Relaxed crystal structures

Mn2CrSbO6 (R3), relaxed in r2SCAN:
{"group": "R3", "cell": {"a": 5.204, "c": 14.422}, "sites": [["Mn", "3a", 0, 0, 0.36], ["Mn", "3a", 0, 0, 0.632], ["Cr", "3a", 0, 0, 0.1533], ["Sb", "3a", 0, 0, 0.839], ["O", "9b", 0.3151, 0.0236, 0.2399], ["O", "9b", 0.6846, 0.9761, 0.752]]}

MnSbSe2Cl (C2/m), relaxed in r2SCAN:
{"group": "C2/m", "cell": {"a": 13.141, "b": 3.893, "c": 9.94, "beta": 92.06}, "sites": [["Mn", "2a", 0, 0, 0], ["Mn", "2c", 0, 0, 0.5], ["Sb", "4i", 0.2859, 0, 0.3065], ["Se", "4i", 0.0781, 0, 0.7492], ["Se", "4i", 0.3637, 0, 0.5527], ["Cl", "4i", 0.3839, 0, 0.9277]]}
